Relaxed point defects in Mg3ZnO4 (Pm-3m)

Each is one defect in a periodic cell, named by the atoms that it adds and removes. Nearby atoms may have rearranged, and its site needn't be the most stable one. Unless it was free, the lattice is the bulk crystal's, which may come from another functional.

P in place of one Mg atom (Mg35O48PZn12, charge +3), loosely relaxed in r2SCAN:
96
Lattice="4.2227 8.4454 4.2227 4.2227 4.2227 -8.4454 -4.2227 8.4454 -4.2227" pbc="T T T"
O 2.087 10.569 -10.558
O 0 13.024 -10.56
O 1.779 14.779 -10.558
O 0.004 10.557 -8.47
O 2.086 12.677 -8.462
O 2.087 16.869 -8.462
O 2.14 8.431 -8.432
Mg 2.113 10.554 -8.447
O 4.221 10.551 -8.424
Zn 0.002 12.622 -8.406
Mg 2.125 14.774 -8.426
O 4.215 19.004 -8.417
O 4.225 6.336 -8.083
O 2.448 6.333 -6.334
P 4.225 6.325 -6.34
O 4.225 8.072 -6.334
O 0.02 8.419 -6.33
Mg 2.101 8.465 -6.336
Mg 0.001 10.548 -6.329
O 2.141 10.542 -6.336
O 6.3 10.541 -6.326
O -2.134 10.555 -6.32
Mg 4.226 10.687 -6.335
O -0.003 12.685 -6.344
Mg 2.106 12.68 -6.331
O 4.224 12.708 -6.334
O 2.074 14.774 -6.35
Mg 4.225 14.776 -6.335
O 4.224 16.844 -6.336
Mg 2.107 16.872 -6.335
Mg 4.223 18.866 -6.338
Mg -0.002 14.773 -6.209
O 4.223 6.328 -4.597
O 4.233 10.55 -4.256
O 2.138 4.234 -4.24
O 0.022 6.335 -4.25
Mg 2.101 6.331 -4.202
Zn 0 8.442 -4.224
O 2.137 8.429 -4.242
O -2.133 8.454 -4.209
Zn 4.226 8.487 -4.186
O -0.018 10.549 -4.198
Mg -2.097 10.552 -4.244
Mg 2.126 10.559 -4.23
Mg 6.335 10.554 -4.223
Zn 0.006 12.656 -4.21
O 2.114 12.667 -4.223
Zn 4.227 12.682 -4.216
O 6.359 12.684 -4.212
O -0.012 14.771 -4.186
Mg 2.105 14.776 -4.212
O 4.246 14.782 -4.186
Mg 6.323 14.779 -4.245
O 2.11 16.885 -4.223
Zn 4.224 16.873 -4.217
Mg 2.119 18.994 -4.239
O 0.006 4.202 -2.106
Mg 2.113 4.219 -2.114
Mg 0.004 6.338 -2.12
O 2.139 6.33 -2.126
Mg -2.098 8.424 -2.114
Mg 2.126 8.438 -2.114
O 4.23 8.408 -2.133
O -0.017 8.467 -2.118
Mg 0.117 10.55 -2.116
O 2.147 10.553 -2.125
Mg 4.236 10.561 -2.121
O 6.371 10.568 -2.121
O -0.029 12.625 -2.107
Mg 6.325 12.645 -2.118
Mg 2.113 12.665 -2.113
O 4.255 12.706 -2.119
Mg -0.01 14.77 -2.106
O 2.079 14.778 -2.1
Mg 4.108 14.781 -2.109
Mg 2.099 16.892 -2.113
O 2.089 4.205 0.013
Zn 0.003 4.264 -0.044
Mg 2.106 6.336 0.015
O 2.115 8.445 -0.005
Zn 4.223 8.443 -0.002
Zn 0.002 8.458 -0.007
O -0.02 10.549 -0.039
Mg 2.121 10.554 -0.013
O 4.237 10.558 -0.043
Zn -0.002 12.649 -0.009
O 2.113 12.663 -0.004
Zn 4.221 12.673 -0.015
Mg 2.1 14.77 0.004
Zn 0 16.846 -0.04
Mg 4.229 10.559 1.981
Mg 2.124 4.242 2.112
Mg 2.119 8.46 2.108
O 4.218 8.478 2.129
O 2.153 10.558 2.125
Mg 2.119 12.653 2.104

P in place of one Mg atom (Mg35O48PZn12, charge +1), loosely relaxed in r2SCAN:
96
Lattice="4.2227 8.4454 4.2227 4.2227 4.2227 -8.4454 -4.2227 8.4454 -4.2227" pbc="T T T"
Mg 2.072 12.702 -10.559
O -0.011 12.425 -10.534
Mg 2.123 10.544 -8.463
Zn 0.009 12.564 -8.495
O 2.099 12.682 -8.453
Mg 2.201 14.779 -8.496
O 2.086 16.872 -8.457
Zn 4.229 4.286 -8.376
O 2.14 8.429 -8.418
O 0.017 10.492 -8.425
O 4.226 10.51 -8.411
O -2.085 10.555 -6.367
O 0.006 12.696 -6.384
Mg 2.111 12.682 -6.35
O 2.092 14.775 -6.372
O 0.001 8.429 -6.319
Mg -2.128 8.454 -6.325
Mg 2.021 8.54 -6.32
O 6.306 10.516 -6.326
Mg -0.016 10.563 -6.335
O 2.139 10.564 -6.337
Mg 4.231 10.648 -6.336
O 4.231 12.687 -6.34
Mg 0.002 14.766 -6.252
Mg 4.247 14.777 -6.349
Mg 2.123 16.867 -6.335
O 4.232 16.859 -6.341
Mg 4.239 18.913 -6.349
O 2.292 6.43 -6.237
O 4.134 8.221 -6.229
P 4.021 6.549 -6.117
O 4.131 6.433 -4.444
O 0.03 10.57 -4.252
Mg 6.395 14.784 -4.305
Zn 0.004 4.229 -4.235
O 2.138 4.244 -4.24
Mg -2.125 6.343 -4.212
O 0.002 6.354 -4.241
O -2.121 8.455 -4.212
Zn -0.018 8.472 -4.199
O 2.124 8.459 -4.213
Mg -2.152 10.557 -4.188
Mg 2.118 10.582 -4.221
O 4.234 10.58 -4.239
Mg 6.367 10.554 -4.227
Zn 0.012 12.648 -4.215
O 2.136 12.682 -4.233
Zn 4.243 12.698 -4.214
O 6.351 12.687 -4.204
O 0.002 14.753 -4.214
Mg 2.119 14.778 -4.22
O 4.271 14.786 -4.197
O 2.115 16.865 -4.229
Zn 4.231 16.869 -4.219
Mg 2.128 18.971 -4.234
Mg 2.02 6.345 -4.129
Zn 4.234 8.578 -4.095
O 0.021 4.244 -2.168
Mg 2.122 4.203 -2.122
O -2.086 6.302 -2.109
Mg -0.015 6.334 -2.104
O 2.134 6.325 -2.106
O 0.028 8.418 -2.103
Mg 2.113 8.443 -2.092
O 4.221 8.409 -2.098
O 6.313 10.504 -2.118
O -1.897 10.574 -2.096
Mg 0.064 10.551 -2.12
O 2.144 10.561 -2.118
Mg 4.235 10.573 -2.092
Mg -2.021 12.622 -2.11
Mg 6.392 12.585 -2.107
O 0.051 12.681 -2.12
Mg 2.129 12.681 -2.11
O 4.278 12.704 -2.112
Mg 0.018 14.78 -2.102
O 2.124 14.785 -2.114
Mg 4.162 14.792 -2.102
O -0.007 2.133 -0.236
Zn 0.006 4.176 -0.098
O 2.097 4.214 0.016
Mg 2.108 6.313 0.018
Zn 0.008 8.45 -0.016
O 2.118 8.424 -0.001
Zn 4.226 8.431 0.015
O 0.044 10.555 0.007
Mg 2.125 10.554 -0.006
O 4.239 10.55 -0.024
Zn 0.023 12.661 -0.016
O 2.133 12.669 -0.016
O 0.002 14.749 -0.018
Mg 4.244 10.541 2.031
Mg 2.137 8.447 2.108
O 4.221 8.418 2.095
O 2.112 10.555 2.072
Mg 2.13 12.656 2.086

P in place of one Mg atom (Mg35O48PZn12, charge +2, atomic moments summing to 0.8 μB), relaxed in r2SCAN:
96
Lattice="4.2227 8.4454 4.2227 4.2227 4.2227 -8.4454 -4.2227 8.4454 -4.2227" pbc="T T T"
Zn 0.008 12.681 -12.647
Mg 2.089 12.682 -10.56
O -0.013 12.583 -10.537
Mg 2.125 10.549 -8.458
Zn 0.011 12.565 -8.453
Mg 2.186 14.777 -8.466
O 2.075 16.871 -8.46
O 2.141 8.431 -8.419
O 0.013 10.509 -8.432
O 4.229 10.526 -8.415
O 2.104 12.679 -8.449
O 4.218 18.989 -8.447
O 0.008 12.695 -6.368
O 2.085 14.779 -6.359
O 2.42 6.355 -6.314
O 4.208 8.122 -6.314
O 0.023 8.412 -6.321
Mg -2.126 8.452 -6.325
Mg 2.053 8.519 -6.339
O 6.3 10.527 -6.327
O -2.099 10.554 -6.341
Mg -0.009 10.555 -6.328
O 2.148 10.552 -6.335
Mg 4.234 10.695 -6.34
Mg 2.112 12.687 -6.342
O 4.229 12.708 -6.338
Mg 4.24 14.787 -6.345
Mg 2.122 16.875 -6.33
O 4.229 16.871 -6.339
Mg 4.233 18.95 -6.341
P 4.072 6.495 -6.177
Mg 0.007 14.769 -6.202
O 4.206 6.351 -4.549
O 0.026 6.345 -4.257
O 4.231 10.566 -4.253
Mg 6.367 14.78 -4.301
O 2.141 4.244 -4.238
Mg -2.122 6.337 -4.213
Mg 2.054 6.327 -4.151
O 2.158 8.425 -4.245
O -2.118 8.451 -4.215
Zn -0.009 8.459 -4.21
Mg -2.132 10.553 -4.205
O 0.017 10.558 -4.236
Mg 2.12 10.574 -4.223
Mg 6.353 10.554 -4.23
Zn 0.01 12.651 -4.21
O 2.126 12.678 -4.229
Zn 4.237 12.694 -4.215
O 6.345 12.682 -4.211
O -0.004 14.766 -4.19
Mg 2.11 14.78 -4.211
O 4.263 14.787 -4.187
O 2.113 16.872 -4.22
Zn 4.227 16.875 -4.225
Mg 2.119 18.978 -4.225
Zn 4.237 8.554 -4.116
O 0.018 4.235 -2.152
Mg 2.125 4.209 -2.117
O -2.098 6.324 -2.11
Mg -0.008 6.339 -2.112
O 2.146 6.328 -2.12
O 0.017 8.433 -2.114
Mg 2.118 8.444 -2.097
O 4.225 8.405 -2.109
Mg 0.043 10.55 -2.118
O 6.328 10.524 -2.117
O -2.044 10.57 -2.097
O 2.141 10.554 -2.124
Mg 4.233 10.57 -2.095
Mg -2.036 12.648 -2.114
Mg 6.368 12.587 -2.115
O 0.022 12.663 -2.11
Mg 2.112 12.668 -2.109
O 4.271 12.706 -2.116
Mg 0.005 14.779 -2.101
O 2.097 14.781 -2.106
Mg 4.108 14.781 -2.108
O -0.011 2.135 -0.064
Zn 0.013 4.218 -0.097
O 2.102 4.217 0.011
Mg 2.109 6.324 0.019
O 2.117 8.434 0
Zn 4.228 8.449 0.021
Zn 0.008 8.46 -0.016
O 0.023 10.561 -0.007
Mg 2.123 10.559 -0.005
O 4.238 10.552 -0.015
Zn 0.018 12.669 -0.004
O 2.13 12.672 -0.012
Zn 4.228 12.663 -0.009
O 4.219 8.441 2.117
Mg 2.132 8.459 2.106
O 2.124 10.564 2.09
Mg 4.236 10.553 2.07
Mg 2.121 12.666 2.091

P in place of one Mg atom (Mg35O48PZn12, charge +3), loosely relaxed in HSE06:
96
Lattice="4.2227 8.4454 4.2227 4.2227 4.2227 -8.4454 -4.2227 8.4454 -4.2227" pbc="T T T"
O 2.085 10.567 -10.559
O 0.001 13.04 -10.56
O 1.765 14.776 -10.558
O 0.004 10.561 -8.472
O 2.09 12.677 -8.463
O 2.092 16.869 -8.462
O 2.136 8.43 -8.432
O 4.222 10.547 -8.423
Mg 2.113 10.553 -8.447
Zn 0.002 12.628 -8.412
Mg 2.123 14.775 -8.43
O 4.216 19.008 -8.414
O 4.224 6.335 -8.067
O 2.071 14.772 -6.352
O 2.462 6.334 -6.335
P 4.225 6.328 -6.338
O 4.225 8.062 -6.333
O 0.021 8.418 -6.331
Mg 2.103 8.463 -6.335
Mg 0 10.548 -6.33
O 2.141 10.541 -6.336
O 6.299 10.539 -6.328
O -2.135 10.554 -6.319
Mg 4.225 10.693 -6.335
O -0.003 12.686 -6.345
Mg 2.105 12.68 -6.332
O 4.224 12.711 -6.336
Mg 4.224 14.776 -6.336
O 4.224 16.841 -6.337
Mg 2.106 16.869 -6.336
Mg 4.224 18.86 -6.337
Mg -0.003 14.772 -6.202
O 4.224 6.33 -4.608
O 0.024 6.334 -4.251
O 4.233 10.545 -4.258
O 2.138 4.234 -4.239
Mg 2.104 6.331 -4.207
Zn 0.002 8.443 -4.225
O 2.137 8.428 -4.241
O -2.133 8.457 -4.208
Zn 4.227 8.479 -4.19
Mg -2.101 10.554 -4.241
O -0.021 10.553 -4.199
Mg 2.125 10.558 -4.231
Mg 6.336 10.554 -4.224
Zn -0.001 12.66 -4.208
O 2.109 12.668 -4.223
Zn 4.223 12.681 -4.219
O 6.356 12.683 -4.21
O -0.012 14.774 -4.181
Mg 2.104 14.777 -4.213
O 4.246 14.782 -4.184
Mg 6.325 14.777 -4.242
O 2.109 16.886 -4.223
Zn 4.22 16.875 -4.218
Mg 2.121 18.995 -4.24
O 0.006 4.199 -2.104
Mg 2.113 4.22 -2.113
Mg 0.003 6.337 -2.12
O 2.139 6.331 -2.129
Mg -2.101 8.423 -2.114
Mg 2.128 8.438 -2.114
O 4.231 8.405 -2.134
O -0.018 8.467 -2.119
Mg 0.122 10.549 -2.119
O 2.148 10.554 -2.125
Mg 4.236 10.56 -2.122
O 6.372 10.569 -2.121
O -0.031 12.623 -2.106
Mg 6.328 12.649 -2.116
Mg 2.113 12.665 -2.113
O 4.257 12.708 -2.121
Mg -0.01 14.771 -2.104
O 2.078 14.777 -2.101
Mg 4.104 14.781 -2.108
Mg 2.097 16.893 -2.112
O 2.087 4.206 0.013
Zn 0.001 4.257 -0.037
Mg 2.106 6.335 0.014
O 2.117 8.445 -0.003
Zn 4.225 8.443 -0.001
Zn 0.006 8.455 -0.009
O -0.02 10.549 -0.043
Mg 2.123 10.554 -0.013
O 4.239 10.557 -0.044
Zn 0.004 12.65 -0.008
O 2.117 12.663 -0.004
Zn 4.226 12.671 -0.018
Mg 2.1 14.773 0.004
Zn -0.001 16.853 -0.033
Mg 4.229 10.559 1.976
Mg 2.12 4.237 2.112
Mg 2.12 8.462 2.11
O 4.218 8.481 2.133
O 2.155 10.559 2.126
Mg 2.12 12.651 2.105

P in place of one Mg atom (Mg35O48PZn12, charge +2, atomic moments summing to 0.8 μB), loosely relaxed in HSE06:
96
Lattice="4.2227 8.4454 4.2227 4.2227 4.2227 -8.4454 -4.2227 8.4454 -4.2227" pbc="T T T"
Zn 0.007 12.68 -12.649
Mg 2.091 12.68 -10.56
O -0.012 12.595 -10.539
Mg 2.125 10.549 -8.458
Zn 0.013 12.568 -8.455
Mg 2.189 14.776 -8.467
O 2.072 16.869 -8.462
O 2.143 8.43 -8.418
O 0.012 10.516 -8.434
O 4.229 10.524 -8.412
O 2.105 12.679 -8.45
O 4.216 18.985 -8.447
O 0.008 12.697 -6.369
O 2.082 14.783 -6.363
O 2.444 6.36 -6.311
O 4.203 8.107 -6.309
O 0.022 8.412 -6.322
Mg -2.127 8.451 -6.326
Mg 2.047 8.527 -6.339
O 6.299 10.523 -6.326
O -2.098 10.556 -6.341
Mg -0.009 10.556 -6.328
O 2.152 10.556 -6.334
Mg 4.236 10.694 -6.339
Mg 2.112 12.691 -6.341
O 4.23 12.707 -6.338
Mg 4.238 14.786 -6.344
Mg 2.122 16.879 -6.329
O 4.228 16.872 -6.34
Mg 4.233 18.954 -6.344
P 4.083 6.489 -6.184
Mg 0.007 14.769 -6.202
O 4.203 6.357 -4.566
O 0.023 6.346 -4.257
O 4.23 10.566 -4.252
Mg 6.365 14.779 -4.301
O 2.143 4.246 -4.242
O 2.159 8.423 -4.248
O -2.119 8.451 -4.214
Zn -0.013 8.458 -4.21
Mg -2.131 10.552 -4.206
O 0.017 10.557 -4.236
Mg 2.118 10.576 -4.221
Mg 6.353 10.554 -4.229
Zn 0.01 12.652 -4.211
O 2.127 12.679 -4.228
Zn 4.237 12.696 -4.215
O 6.346 12.684 -4.211
O -0.002 14.763 -4.19
Mg 2.112 14.78 -4.214
O 4.266 14.792 -4.185
O 2.113 16.871 -4.22
Zn 4.225 16.88 -4.228
Mg 2.117 18.976 -4.223
Mg 2.048 6.327 -4.146
Zn 4.236 8.556 -4.113
O 0.018 4.235 -2.147
Mg 2.125 4.209 -2.119
O -2.098 6.321 -2.11
Mg -0.008 6.34 -2.112
O 2.147 6.329 -2.118
O 0.018 8.433 -2.114
Mg 2.117 8.444 -2.096
O 4.224 8.403 -2.109
O 6.327 10.527 -2.115
O -2.057 10.567 -2.098
Mg 0.04 10.55 -2.118
O 2.14 10.553 -2.123
Mg 4.232 10.571 -2.092
Mg -2.035 12.646 -2.114
Mg 6.366 12.587 -2.117
O 0.02 12.663 -2.11
Mg 2.111 12.667 -2.109
O 4.271 12.708 -2.112
Mg 0.007 14.781 -2.099
O 2.099 14.78 -2.109
Mg 4.11 14.782 -2.108
O -0.011 2.133 -0.052
Zn 0.014 4.217 -0.098
O 2.102 4.216 0.011
Mg 2.11 6.324 0.021
O 2.118 8.432 0
Zn 4.227 8.445 0.024
Zn 0.013 8.457 -0.015
O 0.024 10.559 -0.006
Mg 2.124 10.557 -0.004
O 4.238 10.552 -0.013
Zn 0.02 12.667 -0.004
O 2.13 12.671 -0.012
Zn 4.227 12.663 -0.008
Mg 2.098 14.781 0.007
O 4.219 8.442 2.117
Mg 2.132 8.455 2.106
O 2.123 10.563 2.092
Mg 4.237 10.551 2.074
Mg 2.12 12.665 2.089

P in place of one Mg atom (Mg35O48PZn12, charge +1), relaxed in HSE06:
96
Lattice="4.2227 8.4454 4.2227 4.2227 4.2227 -8.4454 -4.2227 8.4454 -4.2227" pbc="T T T"
Mg 2.068 12.707 -10.554
O -0.014 12.435 -10.536
Mg 2.123 10.543 -8.462
Zn 0.007 12.566 -8.491
O 2.099 12.684 -8.451
Mg 2.2 14.781 -8.491
O 2.088 16.87 -8.459
Zn 4.234 4.289 -8.378
O 2.14 8.428 -8.421
O 0.017 10.494 -8.424
O 4.225 10.513 -8.412
O -2.086 10.555 -6.363
O 0.004 12.695 -6.38
O 2.091 14.777 -6.368
O 0.007 8.426 -6.319
Mg -2.123 8.452 -6.324
Mg 2.029 8.536 -6.319
O 6.304 10.519 -6.327
Mg -0.016 10.563 -6.332
O 2.14 10.566 -6.336
Mg 4.231 10.649 -6.338
Mg 2.11 12.685 -6.348
O 4.233 12.688 -6.341
Mg 4.245 14.776 -6.349
Mg 2.122 16.867 -6.336
O 4.232 16.858 -6.341
Mg 4.242 18.913 -6.35
O 2.307 6.424 -6.244
O 4.135 8.212 -6.238
Mg 0.002 14.765 -6.249
P 4.018 6.541 -6.123
O 4.133 6.424 -4.453
O 0.026 10.574 -4.25
Mg 6.392 14.785 -4.308
O 2.139 4.241 -4.243
Mg -2.121 6.343 -4.212
O 0.007 6.352 -4.244
O -2.119 8.457 -4.209
Zn -0.021 8.474 -4.196
O 2.114 8.464 -4.208
Mg -2.157 10.559 -4.181
Mg 2.115 10.583 -4.221
O 4.234 10.577 -4.243
Mg 6.368 10.551 -4.23
Zn 0.009 12.655 -4.216
O 2.135 12.682 -4.231
Zn 4.246 12.693 -4.219
O 6.354 12.687 -4.206
O 0 14.753 -4.21
Mg 2.117 14.776 -4.216
O 4.272 14.785 -4.197
O 2.117 16.861 -4.229
Zn 4.229 16.87 -4.225
Mg 2.127 18.967 -4.231
Mg 2.027 6.347 -4.135
Zn 4.225 8.567 -4.103
O 0.021 4.246 -2.168
Mg 2.121 4.203 -2.125
O -2.086 6.303 -2.108
Mg -0.016 6.336 -2.105
O 2.134 6.324 -2.108
O 0.026 8.419 -2.099
Mg 2.112 8.443 -2.092
O 4.22 8.406 -2.1
O 6.314 10.504 -2.119
O -1.912 10.575 -2.095
Mg 0.068 10.553 -2.119
O 2.149 10.562 -2.117
Mg 4.238 10.573 -2.094
Mg -2.024 12.625 -2.108
Mg 6.389 12.582 -2.109
O 0.046 12.684 -2.117
Mg 2.126 12.681 -2.109
O 4.278 12.704 -2.113
Mg 0.015 14.782 -2.099
O 2.119 14.785 -2.111
Mg 4.158 14.791 -2.103
O -0.008 2.133 -0.225
Zn 0.009 4.179 -0.098
O 2.095 4.215 0.017
Mg 2.106 6.314 0.017
Zn 0.012 8.45 -0.014
O 2.119 8.426 -0.001
Zn 4.23 8.428 0.016
O 4.239 10.548 -0.026
O 0.043 10.558 0.009
Mg 2.125 10.556 -0.005
Zn 0.029 12.664 -0.013
O 2.137 12.67 -0.016
Zn 4.232 12.671 -0.015
O 0.002 14.75 -0.017
Mg 4.244 10.542 2.03
Mg 2.139 8.448 2.104
O 4.224 8.418 2.094
O 2.111 10.556 2.072
Mg 2.131 12.658 2.083
